Relaxed structures: P63/mmc AuSn(10-10) on P42/ncm AuI(001)

3 cells of AuSn(10-10) on 4 of AuI(001), with [1-210] along [100]; the film is strained by +2.1% and −1.3% in the plane and −0.3% along its normal. The learned potential PET-MAD placed the film on the substrate, for up to three pairs of terminations. DFT then relaxed up to 6 Å on each side of the interface, with the rest of the substrate held and the rest of the film rigid, and the same atoms of each slab alone.

The interface (48 Au, 24 I and 24 Sn atoms), relaxed in r2SCAN+rVV10:
96
Lattice="4.2777 0 0 0 17.1108 0 0 0 48" pbc="T T F"
I 0 2.143 6.845
I 0 6.42 6.845
I 0 10.698 6.845
I 0 14.976 6.845
Au 1.066 1.072 9.009
Au 3.212 3.21 9.011
Au 1.066 5.349 9.009
Au 3.212 7.488 9.011
Au 1.066 9.627 9.009
Au 3.212 11.765 9.011
Au 1.066 13.905 9.009
Au 3.212 16.043 9.011
I 2.139 0 11.17
I 2.139 4.278 11.17
I 2.139 8.555 11.17
I 2.139 12.833 11.17
I 0 2.139 13.877
I 0 6.417 13.877
I 0 10.694 13.877
I 0 14.972 13.877
Au 3.208 1.069 16.024
Au 1.069 3.208 16.024
Au 3.208 5.347 16.024
Au 1.069 7.486 16.024
Au 3.208 9.625 16.024
Au 1.069 11.764 16.024
Au 3.208 13.902 16.024
Au 1.069 16.041 16.024
I 2.139 0 18.17
I 2.139 4.278 18.17
I 2.139 8.555 18.17
I 2.139 12.833 18.17
I 4.177 2.185 20.804
I 0.046 14.921 20.823
I 4.211 6.457 20.962
I 0.063 10.636 20.977
Au 0.99 1.056 22.907
Au 3.189 16.026 22.916
Au 3.088 3.209 22.979
Au 1.124 13.858 22.985
Au 0.993 5.309 23.078
Au 3.245 11.758 23.089
Au 3.158 7.469 23.159
Au 1.101 9.591 23.165
I 2.051 17.067 25.05
I 1.987 4.119 25.211
I 2.189 12.906 25.216
I 2.117 8.511 25.355
Sn 4.072 5.682 27.827
Sn 4.088 11.295 27.825
Sn 4.08 17.041 27.918
Au 1.929 4.224 29.016
Au 1.942 7.077 29.031
Au 1.941 9.9 29.026
Au 1.946 12.751 29.018
Au 1.932 1.381 29.051
Au 1.944 15.593 29.055
Sn 4.064 2.814 30.111
Sn 4.076 8.491 30.126
Sn 4.08 14.16 30.113
Sn 1.854 5.641 31.504
Sn 1.857 11.333 31.505
Sn 1.855 17.043 31.51
Au 3.994 1.378 32.668
Au 3.991 4.194 32.663
Au 3.991 7.08 32.673
Au 3.996 9.895 32.674
Au 3.995 12.781 32.663
Au 3.991 15.597 32.669
Sn 1.854 2.784 33.905
Sn 1.854 8.488 33.905
Sn 1.854 14.191 33.905
Sn 3.993 5.636 35.133
Sn 3.993 11.34 35.133
Sn 3.993 17.043 35.133
Au 1.854 1.358 36.39
Au 1.854 4.21 36.39
Au 1.854 7.062 36.39
Au 1.854 9.913 36.39
Au 1.854 12.766 36.39
Au 1.854 15.617 36.39
Sn 3.994 2.785 37.561
Sn 3.994 8.489 37.561
Sn 3.994 14.192 37.561
Sn 1.889 5.636 38.905
Sn 1.889 11.34 38.905
Sn 1.889 17.044 38.905
Au 4.028 1.345 40.023
Au 4.029 4.221 40.027
Au 4.028 7.048 40.023
Au 4.029 9.924 40.027
Au 4.028 12.752 40.023
Au 4.029 15.628 40.027
Sn 1.891 2.784 41.181
Sn 1.891 8.487 41.181
Sn 1.891 14.191 41.181

The strained slab of P63/mmc AuSn(10-10) alone (24 Au and 24 Sn atoms), relaxed in r2SCAN+rVV10:
48
Lattice="4.2777 0 0 0 17.1108 0 0 0 26.88" pbc="T T F"
Sn 4.05 5.634 6.753
Sn 4.051 11.337 6.754
Sn 4.051 17.041 6.753
Au 1.912 1.359 7.948
Au 1.911 4.208 7.948
Au 1.912 7.062 7.947
Au 1.912 9.911 7.949
Au 1.913 12.766 7.948
Au 1.913 15.614 7.948
Sn 4.047 2.784 9.018
Sn 4.047 8.487 9.018
Sn 4.048 14.19 9.018
Sn 1.834 5.636 10.423
Sn 1.834 11.339 10.423
Sn 1.835 17.043 10.423
Au 3.971 1.376 11.579
Au 3.971 4.191 11.577
Au 3.971 7.08 11.579
Au 3.971 9.894 11.578
Au 3.97 12.783 11.579
Au 3.971 15.598 11.578
Sn 1.829 2.784 12.816
Sn 1.829 8.487 12.816
Sn 1.829 14.191 12.816
Sn 3.968 5.636 14.043
Sn 3.968 11.339 14.043
Sn 3.968 17.043 14.043
Au 1.829 1.358 15.301
Au 1.829 4.209 15.3
Au 1.829 7.062 15.301
Au 1.829 9.913 15.3
Au 1.829 12.765 15.301
Au 1.829 15.616 15.3
Sn 3.968 2.784 16.472
Sn 3.968 8.488 16.472
Sn 3.968 14.192 16.472
Sn 1.863 5.636 17.816
Sn 1.863 11.34 17.816
Sn 1.863 17.043 17.816
Au 4.002 1.344 18.934
Au 4.003 4.22 18.938
Au 4.002 7.048 18.934
Au 4.003 9.924 18.938
Au 4.002 12.751 18.934
Au 4.003 15.627 18.938
Sn 1.865 2.783 20.091
Sn 1.865 8.487 20.091
Sn 1.865 14.19 20.091
